Relaxed point defects in Hf2MnAl3 (R-3m)

Each is one defect in a periodic cell, named by the atoms that it adds and removes. Nearby atoms may have rearranged, and its site needn't be the most stable one. Unless it was free, the lattice is the bulk crystal's, which may come from another functional.

One Hf vacancy (Al48Hf31Mn16, net moment 1.4 μB), relaxed in r2SCAN:
95
Lattice="0 -15.1464 8.4652 5.2589 -18.1943 -0.0335 0 36.3887 0.067" pbc="T T T"
Mn 0 0.05 0.003
Mn 2.635 4.532 0.016
Mn 0 9.115 0.019
Mn 2.624 22.726 0.05
Hf 2.63 -1.501 0.51
Hf 0 3.031 0.537
Hf 2.629 7.592 0.524
Hf 0 12.142 0.501
Hf 2.629 16.693 0.544
Hf 0 21.241 0.548
Hf 2.63 25.787 0.557
Hf 0 30.333 0.555
Al 3.948 -12.891 2.103
Al 1.317 -8.343 2.115
Al 3.944 -8.344 2.112
Al 2.64 -6.06 2.108
Al 1.317 -3.78 2.1
Al 3.946 -3.767 2.077
Al 0 -1.518 2.08
Al 1.32 0.758 2.115
Al 3.943 0.755 2.114
Al 2.626 3.035 2.125
Al 1.311 5.304 2.136
Al 3.941 5.317 2.138
Al 0 7.578 2.144
Al 1.315 9.851 2.146
Al 3.942 9.852 2.148
Al 2.619 12.134 2.141
Al 1.313 14.427 2.111
Al 3.942 14.415 2.134
Al 0 16.683 2.127
Al 1.316 18.949 2.148
Al 3.939 18.953 2.149
Al 2.633 21.229 2.158
Al 1.317 23.511 2.171
Al 0 25.778 2.179
Hf 2.632 -10.625 3.715
Hf 0 -6.067 3.732
Hf 2.581 -1.49 3.742
Hf 2.627 7.57 3.749
Hf 0 2.959 3.784
Hf 0 12.132 3.76
Hf 2.678 16.704 3.775
Hf 0 21.217 3.796
Mn 2.63 -7.54 4.227
Mn 0 -3.104 4.244
Mn 2.694 1.573 4.253
Mn 0 6.028 4.265
Mn 2.628 10.655 4.26
Mn 0 15.151 4.256
Mn 2.565 19.768 4.287
Mn 0 24.235 4.304
Hf 2.641 -13.636 4.724
Hf 2.63 -4.513 4.726
Hf 2.618 4.559 4.758
Hf 0 9.118 4.776
Hf 2.628 13.682 4.759
Hf 0 18.211 4.783
Hf 0 27.312 4.811
Al 3.925 -20.5 6.341
Al 3.945 -11.353 6.344
Al 2.63 -9.087 6.349
Al 3.949 -2.267 6.348
Al 2.58 -18.176 6.358
Al 1.303 -15.899 6.375
Al 3.915 -15.877 6.365
Al 1.313 -11.35 6.353
Al 1.314 -6.825 6.362
Al 3.946 -6.818 6.357
Al 0 -4.56 6.372
Al 1.334 -2.306 6.374
Al 2.679 0.018 6.392
Al 1.344 2.317 6.399
Al 3.956 2.295 6.409
Al 0 4.568 6.382
Al 1.314 6.841 6.378
Al 3.946 6.845 6.386
Al 2.629 9.108 6.382
Al 1.313 11.376 6.391
Al 3.945 11.37 6.395
Al 0 13.654 6.389
Al 1.31 15.927 6.382
Al 0 22.764 6.423
Hf 0 0.007 7.834
Hf 2.627 -22.748 7.949
Hf 2.632 -13.629 7.97
Hf 0 -9.099 7.972
Hf 2.632 -4.553 7.982
Hf 2.627 4.565 8.003
Hf 0 9.096 8.004
Hf 0 18.185 8.014
Mn 2.609 -19.739 8.448
Mn 2.65 -1.545 8.482
Mn 0 3.099 8.486
Mn 0 12.166 8.513

One Mn vacancy (Al48Hf32Mn15, net moment 2.7 μB), relaxed in r2SCAN:
95
Lattice="0 -15.1464 8.4652 5.2589 -18.1943 -0.0335 0 36.3887 0.067" pbc="T T T"
Mn 2.634 4.535 0.024
Mn 2.625 22.73 0.057
Hf 2.666 -1.536 0.523
Hf 0 3.08 0.522
Hf 2.63 7.593 0.527
Hf 0 12.131 0.516
Hf 2.593 16.659 0.556
Hf 0 21.246 0.562
Hf 2.629 25.788 0.56
Hf 0 30.328 0.556
Al 0 -1.515 2.035
Al 3.942 -12.879 2.112
Al 1.316 -8.345 2.114
Al 3.944 -8.345 2.111
Al 2.629 -6.065 2.114
Al 1.312 -3.787 2.098
Al 3.943 -3.785 2.103
Al 1.319 0.76 2.065
Al 3.942 0.761 2.124
Al 2.63 3.037 2.138
Al 1.316 5.315 2.145
Al 3.945 5.314 2.149
Al 0 7.583 2.139
Al 1.315 9.849 2.145
Al 3.943 9.85 2.147
Al 2.63 12.129 2.147
Al 1.316 14.409 2.136
Al 3.947 14.407 2.132
Al 0 16.683 2.14
Al 3.94 18.954 2.099
Al 1.317 18.956 2.157
Al 2.629 21.231 2.171
Al 1.314 23.509 2.182
Al 0 25.776 2.179
Hf 2.629 -10.623 3.726
Hf 0 -6.068 3.73
Hf 2.623 -1.51 3.718
Hf 0 3.023 3.742
Hf 2.63 7.571 3.759
Hf 0 12.128 3.765
Hf 2.636 16.685 3.751
Hf 0 21.224 3.843
Mn 2.627 -16.653 4.213
Mn 2.634 -7.55 4.228
Mn 0 -3.038 4.225
Mn 2.632 1.541 4.246
Mn 0 6.056 4.269
Mn 2.625 10.645 4.261
Mn 0 15.14 4.272
Mn 0 24.251 4.311
Hf 2.624 -13.626 4.744
Hf 2.631 -4.525 4.731
Hf 0 0.019 4.7
Hf 2.635 4.568 4.778
Hf 0 9.112 4.776
Hf 2.628 13.669 4.765
Hf 0 18.229 4.792
Hf 0 27.302 4.814
Al 3.946 -20.451 6.319
Al 2.631 -18.184 6.344
Al 3.944 -15.92 6.347
Al 0 -4.533 6.344
Al 1.318 -15.914 6.407
Al 1.312 -11.361 6.361
Al 3.946 -11.352 6.356
Al 2.627 -9.086 6.357
Al 1.314 -6.817 6.355
Al 3.945 -6.818 6.359
Al 1.313 -2.256 6.352
Al 3.943 -2.26 6.358
Al 2.628 0.011 6.377
Al 1.315 2.274 6.381
Al 3.941 2.281 6.44
Al 0 4.561 6.374
Al 1.313 6.843 6.389
Al 3.947 6.833 6.394
Al 2.632 9.108 6.39
Al 1.314 11.376 6.393
Al 3.945 11.378 6.389
Al 0 13.654 6.39
Al 1.316 15.934 6.391
Al 0 22.749 6.477
Hf 2.633 -22.745 7.947
Hf 2.661 -13.61 7.957
Hf 0 -9.094 7.969
Hf 2.626 -4.551 7.981
Hf 0 -0.001 7.964
Hf 2.598 4.584 7.991
Hf 0 9.102 8.009
Hf 0 18.145 7.996
Mn 2.634 -19.74 8.456
Mn 0 -6.016 8.474
Mn 2.625 -1.546 8.489
Mn 0 3.085 8.49
Mn 0 12.167 8.511

One Al vacancy (Al47Hf32Mn16, net moment 1.7 μB), relaxed in r2SCAN:
95
Lattice="0 -15.1464 8.4652 5.2589 -18.1943 -0.0335 0 36.3887 0.067" pbc="T T T"
Mn 2.629 -4.564 -0.003
Mn 2.629 4.514 0.012
Mn 2.629 22.714 0.05
Hf 2.629 -1.507 0.505
Hf 0.002 3.036 0.511
Hf 5.257 3.036 0.511
Hf 2.629 7.601 0.523
Hf 0.005 12.17 0.513
Hf 5.254 12.17 0.513
Hf 2.629 16.7 0.56
Hf 2.629 25.792 0.557
Al 3.944 -12.881 2.099
Al 1.315 -8.338 2.109
Al 3.944 -8.338 2.109
Al 2.629 -6.058 2.11
Al 1.317 -3.778 2.12
Al 3.942 -3.778 2.12
Al 0 -1.512 2.12
Al 1.314 0.752 2.119
Al 3.945 0.752 2.119
Al 2.629 3.029 2.145
Al 1.317 5.309 2.131
Al 3.942 5.309 2.131
Al 0.002 7.585 2.137
Al 5.257 7.585 2.137
Al 1.317 9.86 2.144
Al 3.942 9.86 2.144
Al 2.629 12.141 2.13
Al 1.314 14.418 2.156
Al 3.945 14.418 2.156
Al 0 16.682 2.154
Al 1.317 18.948 2.155
Al 3.942 18.948 2.155
Al 2.629 21.228 2.164
Al 1.315 23.508 2.166
Hf 5.257 -24.254 3.697
Hf 2.629 -10.622 3.718
Hf 2.629 -1.53 3.714
Hf 0.005 2.999 3.762
Hf 5.254 2.999 3.762
Hf 2.629 7.569 3.751
Hf 0.002 12.134 3.764
Hf 2.629 16.677 3.77
Mn 2.629 -16.654 4.21
Mn 2.629 -7.544 4.225
Mn 0.009 -3.04 4.251
Mn 5.25 -3.04 4.251
Mn 2.629 1.465 4.277
Mn 0.004 6.04 4.266
Mn 5.255 6.04 4.266
Mn 2.629 10.655 4.263
Hf 5.212 -18.176 4.709
Hf 2.629 -13.638 4.724
Hf 2.629 -4.507 4.741
Hf 2.629 4.553 4.761
Hf 0 9.12 4.774
Hf 2.629 13.672 4.775
Hf 0.047 18.213 4.776
Hf 0 27.314 4.807
Al 3.948 -24.998 6.324
Al 3.945 -20.452 6.329
Al 2.629 -18.183 6.336
Al 1.313 -15.913 6.344
Al 3.945 -15.913 6.344
Al 1.311 -11.368 6.349
Al 3.948 -11.368 6.349
Al 1.333 -2.156 6.337
Al 3.926 -2.156 6.337
Al 2.629 -9.089 6.353
Al 1.316 -6.81 6.356
Al 3.943 -6.81 6.356
Al 0.03 -4.506 6.37
Al 5.228 -4.506 6.37
Al 1.333 2.18 6.403
Al 3.926 2.18 6.403
Al 0.03 4.53 6.37
Al 5.228 4.53 6.37
Al 1.316 6.834 6.383
Al 3.943 6.834 6.383
Al 2.629 9.112 6.387
Al 1.311 11.391 6.391
Al 1.313 15.937 6.396
Hf 2.629 -22.728 7.949
Hf 5.212 -18.189 7.963
Hf 2.629 -13.649 7.964
Hf 0 -9.097 7.966
Hf 2.629 -4.53 7.979
Hf 2.629 4.531 7.999
Hf 0 9.098 7.999
Hf 0.047 18.199 8.03
Mn 0.004 -6.017 8.474
Mn 5.255 -6.017 8.474
Mn 2.629 -1.442 8.462
Mn 0.009 3.063 8.489
Mn 5.25 3.063 8.489
